Relaxed structures: Pbcn Mo2C(010) on Pmc21 AlGaN2(010) [wurtzite (10-10)]

2 cells of Mo2C(010) on 3 of AlGaN2(010), with [001] along [001]; the film is strained by −0.2% and −2.3% in the plane and +1.5% along its normal. The learned potential PET-MAD placed the film on the substrate, for up to three pairs of terminations. DFT then relaxed up to 6 Å on each side of the interface, with the rest of the substrate held and the rest of the film rigid, and the same atoms of each slab alone.

The interface (24 Al, 16 C, 24 Ga, 32 Mo and 48 N atoms), relaxed in r2SCAN+rVV10:
144
Lattice="0 5.0877 0 -9.4244 0 0 0 0 46.08" pbc="T T F"
N -6.283 1.965 6.816
N -3.141 1.965 6.816
N 0 1.965 6.816
Ga -6.283 0.17 7.03
Ga -3.142 0.17 7.03
Ga 0 0.17 7.03
Al -7.853 2.531 7.579
Al -4.711 2.531 7.579
Al -1.57 2.531 7.579
N -7.853 4.422 7.685
N -4.712 4.422 7.685
N -1.57 4.422 7.685
N -7.854 1.895 9.42
N -4.713 1.895 9.42
N -1.571 1.895 9.42
Al -7.854 0.012 9.504
Al -4.712 0.012 9.504
Al -1.571 0.012 9.504
Ga -6.283 2.53 10.348
Ga -3.142 2.53 10.348
Ga 0 2.53 10.348
N -6.283 4.499 10.33
N -3.142 4.499 10.33
N 0 4.499 10.33
Ga -6.283 0.002 12.188
Ga -3.141 0.002 12.188
Ga 0 0.002 12.188
N -6.283 1.963 12.217
N -3.141 1.963 12.217
N 0 1.963 12.217
Al -7.854 2.544 13.089
Al -4.712 2.544 13.089
Al -1.571 2.544 13.089
N -7.854 4.433 13.126
N -4.712 4.433 13.126
N -1.571 4.433 13.126
Al -7.854 0 14.891
Al -4.712 0 14.891
Al -1.571 0 14.891
N -7.854 1.889 14.854
N -4.712 1.889 14.854
N -1.571 1.889 14.854
Ga -6.283 2.546 15.792
Ga -3.141 2.546 15.792
Ga 0 2.546 15.792
N -6.283 4.507 15.763
N -3.141 4.507 15.763
N 0 4.507 15.763
Ga -6.283 0.002 17.623
Ga -3.141 0.002 17.623
Ga 0 0.002 17.623
N -6.283 1.963 17.652
N -3.141 1.963 17.652
N 0 1.963 17.652
Al -7.854 2.544 18.524
Al -4.712 2.544 18.524
Al -1.571 2.544 18.524
N -7.854 4.433 18.561
N -4.712 4.433 18.561
N -1.571 4.433 18.561
Al -7.854 0 20.326
Al -4.712 0 20.326
Al -1.571 0 20.326
N -7.854 1.889 20.289
N -4.712 1.889 20.289
N -1.571 1.889 20.289
Ga -6.283 2.546 21.227
Ga -3.141 2.546 21.227
Ga 0 2.546 21.227
N -6.283 4.507 21.198
N -3.141 4.507 21.198
N 0 4.507 21.198
Ga -3.134 0.008 23.051
Ga -0.007 0.009 23.061
N -9.418 1.968 23.082
N -6.281 1.954 23.079
N -3.126 1.96 23.052
Ga -6.279 5.079 23.076
Al -4.686 2.531 23.92
Al -1.578 2.564 23.941
Al -7.846 2.539 23.955
N -7.871 4.431 24.008
N -4.687 4.415 23.993
N -1.577 4.452 24.011
N -4.65 1.832 25.638
N -7.836 1.865 25.746
N -1.576 1.925 25.673
Al -1.593 0.064 25.779
Al -4.666 5.028 25.784
Al -7.89 5.059 25.796
N -6.298 4.42 26.548
Ga -6.189 2.425 26.584
Ga -0.018 2.579 26.607
N -0.056 4.571 26.729
Ga -3.135 2.456 26.81
N -3.102 4.551 26.812
C -5.311 2.349 28.5
C -0.432 2.356 28.547
Mo -1.629 4.04 28.54
Mo -4.057 0.712 28.631
Mo -6.172 4.181 28.586
Mo -8.946 0.564 28.676
C -7.527 4.907 29.983
C -2.825 4.872 30.025
Mo -1.603 1.486 30.096
Mo -4.073 3.197 30.144
Mo -6.329 1.51 30.195
Mo -8.735 3.186 30.168
Mo -1.611 4.024 31.544
Mo -8.75 0.655 31.576
Mo -4.033 0.656 31.568
C -2.819 2.345 31.607
Mo -6.349 4.059 31.603
C -7.544 2.351 31.658
Mo -6.372 1.497 33.149
Mo -1.677 1.484 33.144
Mo -8.711 3.208 33.15
Mo -3.984 3.209 33.132
C -5.174 4.899 33.147
C -0.481 4.891 33.14
Mo -8.694 0.662 34.643
Mo -3.982 0.662 34.643
Mo -6.387 4.036 34.642
Mo -1.674 4.036 34.642
C -5.184 2.349 34.651
C -0.472 2.349 34.651
Mo -6.347 1.487 36.2
Mo -1.635 1.487 36.2
Mo -8.736 3.21 36.203
Mo -4.024 3.21 36.203
C -7.542 4.892 36.181
C -2.829 4.892 36.181
Mo -8.753 0.659 37.678
Mo -4.041 0.659 37.678
C -7.54 2.348 37.735
C -2.828 2.348 37.735
Mo -6.323 4.032 37.671
Mo -1.611 4.032 37.671
Mo -6.178 1.493 39.073
Mo -1.465 1.493 39.073
Mo -8.91 3.199 39.072
Mo -4.198 3.199 39.072
C -5.188 4.891 39.302
C -0.476 4.891 39.302

The strained slab of Pbcn Mo2C(010) alone (16 C and 32 Mo atoms), relaxed in r2SCAN+rVV10:
48
Lattice="0 5.0877 0 -9.4244 0 0 0 0 24" pbc="T T F"
C -5.161 2.366 6.596
C -0.449 2.366 6.596
Mo -8.93 0.651 6.758
Mo -4.218 0.651 6.758
Mo -6.103 4.081 6.757
Mo -1.391 4.081 6.757
C -7.517 4.91 8.077
C -2.804 4.91 8.077
Mo -6.28 1.489 8.272
Mo -1.568 1.489 8.272
Mo -8.754 3.243 8.273
Mo -4.042 3.243 8.272
Mo -8.733 0.688 9.661
Mo -4.021 0.688 9.662
C -7.517 2.366 9.72
C -2.805 2.366 9.72
Mo -6.301 4.044 9.661
Mo -1.588 4.044 9.661
Mo -6.361 1.506 11.25
Mo -1.648 1.506 11.25
C -5.161 4.91 11.238
C -0.448 4.91 11.238
Mo -8.673 3.227 11.25
Mo -3.961 3.227 11.25
Mo -8.671 0.679 12.746
Mo -3.959 0.679 12.746
Mo -6.363 4.053 12.745
Mo -1.651 4.053 12.745
C -5.16 2.366 12.754
C -0.448 2.366 12.754
Mo -6.324 1.504 14.303
Mo -1.611 1.504 14.303
Mo -8.712 3.227 14.305
Mo -4 3.227 14.305
C -7.518 4.909 14.284
C -2.806 4.909 14.284
Mo -8.729 0.676 15.781
Mo -4.017 0.676 15.781
C -7.516 2.365 15.838
C -2.804 2.365 15.838
Mo -6.299 4.049 15.774
Mo -1.587 4.049 15.774
Mo -6.154 1.51 17.176
Mo -1.442 1.51 17.176
Mo -8.886 3.216 17.175
Mo -4.174 3.216 17.175
C -5.165 4.908 17.404
C -0.453 4.908 17.404

The interface (24 Al, 16 C, 24 Ga, 32 Mo and 48 N atoms), relaxed in r2SCAN+rVV10:
144
Lattice="0 5.0877 0 -9.4244 0 0 0 0 46.08" pbc="T T F"
N -6.283 1.965 6.787
N -3.141 1.965 6.787
N 0 1.965 6.787
Ga -6.283 0.17 7.001
Ga -3.142 0.17 7.001
Ga 0 0.17 7.001
Al -7.853 2.531 7.55
Al -4.711 2.531 7.55
Al -1.57 2.531 7.55
N -7.853 4.422 7.656
N -4.712 4.422 7.656
N -1.57 4.422 7.656
N -7.854 1.895 9.392
N -4.713 1.895 9.392
N -1.571 1.895 9.392
Al -7.854 0.012 9.476
Al -4.712 0.012 9.476
Al -1.571 0.012 9.476
Ga -6.283 2.53 10.319
Ga -3.142 2.53 10.319
Ga 0 2.53 10.319
N -6.283 4.499 10.301
N -3.142 4.499 10.301
N 0 4.499 10.301
Ga -6.283 0.002 12.159
Ga -3.141 0.002 12.159
Ga 0 0.002 12.159
N -6.283 1.963 12.188
N -3.141 1.963 12.188
N 0 1.963 12.188
Al -7.854 2.544 13.06
Al -4.712 2.544 13.06
Al -1.571 2.544 13.06
N -7.854 4.433 13.097
N -4.712 4.433 13.097
N -1.571 4.433 13.097
N -7.854 1.889 14.825
N -4.712 1.889 14.825
N -1.571 1.889 14.825
Al -7.854 0 14.862
Al -4.712 0 14.862
Al -1.571 0 14.862
N -6.283 4.507 15.735
N -3.141 4.507 15.735
N 0 4.507 15.735
Ga -6.283 2.546 15.764
Ga -3.141 2.546 15.764
Ga 0 2.546 15.764
Ga -6.283 0.002 17.594
Ga -3.141 0.002 17.594
Ga 0 0.002 17.594
N -6.283 1.963 17.623
N -3.141 1.963 17.623
N 0 1.963 17.623
Al -7.854 2.544 18.495
Al -4.712 2.544 18.495
Al -1.571 2.544 18.495
N -7.854 4.433 18.532
N -4.712 4.433 18.532
N -1.571 4.433 18.532
Al -7.854 0 20.297
Al -4.712 0 20.297
Al -1.571 0 20.297
N -7.854 1.889 20.26
N -4.712 1.889 20.26
N -1.571 1.889 20.26
Ga -6.283 2.546 21.199
Ga -3.141 2.546 21.199
Ga 0 2.546 21.199
N -6.283 4.507 21.169
N -3.141 4.507 21.169
N 0 4.507 21.169
Ga -6.26 0.003 23.04
Ga -3.139 0.002 23.033
N -9.406 1.952 23.049
N -3.141 1.954 23.022
Ga -9.417 5.079 23.041
N -6.268 1.963 23.051
Al -7.835 2.538 23.922
Al -1.577 2.531 23.874
Al -4.688 2.552 23.913
N -7.832 4.429 23.97
N -4.691 4.442 24.006
N -1.577 4.414 23.972
N -1.592 1.826 25.59
N -4.671 1.904 25.644
N -7.819 1.868 25.707
Al -4.684 0.038 25.797
Al -1.563 5.019 25.771
Al -7.83 5.061 25.758
Ga -0.049 2.458 26.497
Ga -6.223 2.593 26.601
N -9.389 4.421 26.574
Ga -3.085 2.43 26.7
N -6.262 4.564 26.684
N -3.127 4.54 26.813
C -0.804 2.155 28.441
C -5.608 2.174 28.484
Mo -4.33 3.761 28.635
Mo -6.753 0.501 28.655
Mo -2.151 0.637 28.651
Mo -9.087 3.865 28.683
Mo -9.066 1.341 30.033
Mo -4.36 1.343 30.018
Mo -6.829 3.022 30.04
Mo -2.073 3.038 30.029
C -5.583 4.712 30.008
C -0.88 4.746 29.998
Mo -6.711 0.484 31.614
Mo -2.015 0.486 31.593
C -7.939 2.182 31.596
C -3.22 2.187 31.572
Mo -9.163 3.881 31.629
Mo -4.42 3.889 31.577
Mo -9.142 1.326 33.089
Mo -4.422 1.332 33.076
Mo -6.726 3.039 33.086
Mo -2.02 3.037 33.082
C -7.93 4.726 33.087
C -3.221 4.729 33.079
Mo -6.78 0.49 34.631
Mo -2.068 0.49 34.631
C -5.577 2.182 34.636
C -0.865 2.182 34.636
Mo -9.085 3.872 34.63
Mo -4.372 3.872 34.63
Mo -9.082 1.337 36.125
Mo -4.37 1.337 36.125
Mo -6.784 3.023 36.124
Mo -2.072 3.023 36.124
C -5.577 4.724 36.116
C -0.865 4.724 36.116
Mo -6.682 0.499 37.706
Mo -1.969 0.499 37.706
C -7.934 2.178 37.732
C -3.222 2.178 37.732
Mo -9.188 3.86 37.71
Mo -4.476 3.86 37.71
Mo -9.191 1.155 38.951
Mo -4.479 1.155 38.951
Mo -6.68 3.2 38.954
Mo -1.968 3.2 38.954
C -7.929 4.725 39.307
C -3.217 4.725 39.307

The strained slab of Pbcn Mo2C(010) alone (16 C and 32 Mo atoms), relaxed in r2SCAN+rVV10:
48
Lattice="0 5.0877 0 -9.4244 0 0 0 0 24" pbc="T T F"
C -5.519 2.186 6.593
C -0.807 2.186 6.594
Mo -6.787 0.657 6.917
Mo -2.074 0.656 6.916
Mo -8.964 3.715 6.916
Mo -4.252 3.715 6.916
Mo -8.974 1.317 8.138
Mo -4.262 1.317 8.138
Mo -6.777 3.054 8.138
Mo -2.064 3.054 8.138
C -5.519 4.729 8.129
C -0.807 4.729 8.129
C -7.875 2.186 9.717
C -3.163 2.186 9.717
Mo -6.638 0.482 9.756
Mo -1.926 0.481 9.756
Mo -9.113 3.891 9.756
Mo -4.401 3.89 9.756
Mo -9.076 1.343 11.238
Mo -4.364 1.343 11.238
Mo -6.674 3.03 11.238
Mo -1.962 3.03 11.238
C -7.875 4.73 11.218
C -3.163 4.73 11.218
Mo -6.722 0.495 12.777
Mo -2.01 0.495 12.777
C -5.52 2.186 12.782
C -0.808 2.186 12.782
Mo -9.027 3.877 12.776
Mo -4.315 3.877 12.776
Mo -9.024 1.342 14.271
Mo -4.312 1.342 14.271
Mo -6.727 3.027 14.27
Mo -2.014 3.027 14.27
C -5.519 4.729 14.262
C -0.807 4.729 14.262
Mo -6.624 0.503 15.852
Mo -1.912 0.503 15.852
C -7.877 2.183 15.878
C -3.164 2.183 15.878
Mo -9.131 3.864 15.856
Mo -4.419 3.864 15.856
Mo -9.133 1.16 17.097
Mo -4.421 1.16 17.097
Mo -6.623 3.205 17.1
Mo -1.91 3.205 17.1
C -7.872 4.73 17.453
C -3.159 4.73 17.453
